Relaxed structures: Im-3m Li(110) on Fm-3m Cu(100)

9 cells of Li(110) on 12 of Cu(100), with [3-31] along [011]; the film is strained by +0.5% and −0.9% in the plane and +0.1% along its normal. The learned potential PET-MAD placed the film on the substrate, for up to three pairs of terminations. DFT then relaxed up to 6 Å on each side of the interface, with the rest of the substrate held and the rest of the film rigid, and the same atoms of each slab alone.

The interface (Cu84Li45), relaxed in r2SCAN+rVV10:
129
Lattice="-7.5718 0 0 -2.5239 -10.0957 0 0 0 35.84" pbc="T T F"
Cu -7.572 -7.573 6.797
Cu -5.048 -7.573 6.797
Cu -2.524 -7.573 6.797
Cu -7.572 -5.049 6.797
Cu -5.048 -5.049 6.797
Cu -2.524 -5.049 6.797
Cu -7.572 -2.525 6.797
Cu -5.048 -2.525 6.797
Cu -2.524 -2.525 6.797
Cu -5.048 -0.001 6.797
Cu -2.524 -0.001 6.797
Cu 0 -0.001 6.797
Cu -8.834 -8.835 8.515
Cu -6.311 -8.835 8.515
Cu -3.787 -8.835 8.515
Cu -8.834 -6.311 8.515
Cu -6.311 -6.311 8.515
Cu -3.787 -6.311 8.515
Cu -6.311 -3.787 8.515
Cu -3.787 -3.787 8.515
Cu -1.263 -3.787 8.515
Cu -6.311 -1.263 8.515
Cu -3.787 -1.263 8.515
Cu -1.263 -1.263 8.515
Cu -7.571 -7.571 10.293
Cu -5.047 -7.571 10.293
Cu -2.523 -7.571 10.293
Cu -7.571 -5.047 10.293
Cu -5.047 -5.047 10.293
Cu -2.523 -5.047 10.293
Cu -7.571 -2.523 10.293
Cu -5.047 -2.523 10.293
Cu -2.523 -2.523 10.293
Cu -5.047 0.001 10.293
Cu -2.523 0.001 10.293
Cu 0.001 0.001 10.293
Cu -8.834 -8.834 12.046
Cu -6.31 -8.834 12.046
Cu -3.786 -8.834 12.046
Cu -8.834 -6.31 12.046
Cu -6.31 -6.31 12.046
Cu -3.786 -6.31 12.046
Cu -6.31 -3.786 12.046
Cu -3.786 -3.786 12.046
Cu -1.262 -3.786 12.046
Cu -6.31 -1.262 12.046
Cu -3.786 -1.262 12.046
Cu -1.262 -1.262 12.046
Cu -5.045 -10.094 13.835
Cu -7.565 -7.573 13.824
Cu -5.045 -7.575 13.832
Cu -2.515 -7.573 13.83
Cu -7.58 -5.046 13.83
Cu -5.051 -5.044 13.833
Cu -2.529 -5.046 13.825
Cu -7.577 -2.523 13.834
Cu -5.05 -2.525 13.836
Cu -2.535 -2.52 13.831
Cu -7.567 -0.002 13.834
Cu -5.035 -0.005 13.831
Cu -8.79 -8.845 15.609
Cu -6.3 -8.83 15.633
Cu -3.77 -8.838 15.607
Cu -8.831 -6.311 15.609
Cu -6.315 -6.313 15.605
Cu -3.779 -6.306 15.603
Cu -6.326 -3.781 15.608
Cu -3.794 -3.788 15.634
Cu -1.304 -3.775 15.612
Cu -6.3 -1.262 15.616
Cu -3.784 -1.263 15.633
Cu -1.272 -1.263 15.617
Cu -2.475 -7.61 17.323
Cu -7.615 -5.012 17.327
Cu -5.029 -10.072 17.376
Cu -7.539 -7.548 17.414
Cu -5.003 -7.54 17.369
Cu -5.09 -5.072 17.37
Cu -2.553 -5.078 17.406
Cu -7.615 -2.514 17.361
Cu -5.066 -2.545 17.375
Cu -2.548 -2.514 17.448
Cu -7.53 -0.01 17.356
Cu -5.022 -0.012 17.436
Li -8.822 -8.884 19.343
Li -1.273 -3.805 19.344
Li -5.928 -8.634 19.384
Li -3.459 -6.711 19.385
Li -6.603 -5.919 19.384
Li -4.115 -3.998 19.372
Li -3.81 -1.259 19.38
Li -1.169 -0.627 19.42
Li -6.402 -2.087 19.465
Li -3.209 -8.674 21.847
Li -7.865 -7.468 21.866
Li -2.215 -5.222 21.878
Li -6.894 -4.03 21.88
Li -1.405 -1.939 21.93
Li -6.17 -0.669 21.926
Li -5.933 -9.782 22.018
Li -5.039 -6.34 21.971
Li -4.166 -2.918 22.014
Li -8.245 -9.162 24.425
Li -5.44 -8.04 24.425
Li -2.636 -6.918 24.425
Li -7.403 -5.797 24.425
Li -4.599 -4.675 24.425
Li -1.795 -3.553 24.425
Li -6.562 -2.431 24.425
Li -3.758 -1.31 24.425
Li -0.953 -0.188 24.425
Li -5.863 -9.717 26.843
Li -3.059 -8.595 26.843
Li -7.826 -7.474 26.843
Li -5.022 -6.352 26.843
Li -2.218 -5.23 26.843
Li -6.985 -4.108 26.843
Li -4.181 -2.987 26.843
Li -1.376 -1.865 26.843
Li -6.144 -0.743 26.843
Li -8.262 -9.148 29.207
Li -5.457 -8.026 29.207
Li -2.653 -6.904 29.207
Li -7.42 -5.782 29.207
Li -4.616 -4.661 29.207
Li -1.812 -3.539 29.207
Li -6.579 -2.417 29.207
Li -3.775 -1.295 29.207
Li -0.97 -0.174 29.207

The strained slab of Im-3m Li(110) alone (Li45), relaxed in r2SCAN+rVV10:
45
Lattice="-7.5718 0 0 -2.5239 -10.0957 0 0 0 23.04" pbc="T T F"
Li -8.306 -9.137 6.748
Li -2.708 -6.895 6.732
Li -7.454 -5.771 6.734
Li -1.85 -3.529 6.748
Li -6.631 -2.402 6.736
Li -1.008 -0.161 6.735
Li -5.506 -8.011 6.756
Li -4.658 -4.65 6.752
Li -3.819 -1.284 6.762
Li -5.883 -9.709 9.125
Li -3.072 -8.599 9.107
Li -7.84 -7.469 9.112
Li -5.037 -6.348 9.122
Li -2.232 -5.231 9.112
Li -7 -4.099 9.107
Li -4.186 -2.991 9.126
Li -1.394 -1.849 9.112
Li -6.151 -0.752 9.113
Li -8.223 -9.171 11.526
Li -5.418 -8.049 11.526
Li -2.614 -6.927 11.526
Li -7.381 -5.806 11.526
Li -4.577 -4.684 11.526
Li -1.773 -3.562 11.526
Li -6.54 -2.44 11.526
Li -3.736 -1.319 11.526
Li -0.931 -0.197 11.526
Li -5.841 -9.726 13.944
Li -3.037 -8.604 13.944
Li -7.804 -7.482 13.944
Li -5 -6.361 13.944
Li -2.196 -5.239 13.944
Li -6.963 -4.117 13.944
Li -4.159 -2.996 13.944
Li -1.354 -1.874 13.944
Li -6.122 -0.752 13.944
Li -8.24 -9.156 16.308
Li -5.435 -8.035 16.308
Li -2.631 -6.913 16.308
Li -7.398 -5.791 16.308
Li -4.594 -4.67 16.308
Li -1.79 -3.548 16.308
Li -6.557 -2.426 16.308
Li -3.753 -1.304 16.308
Li -0.948 -0.182 16.308
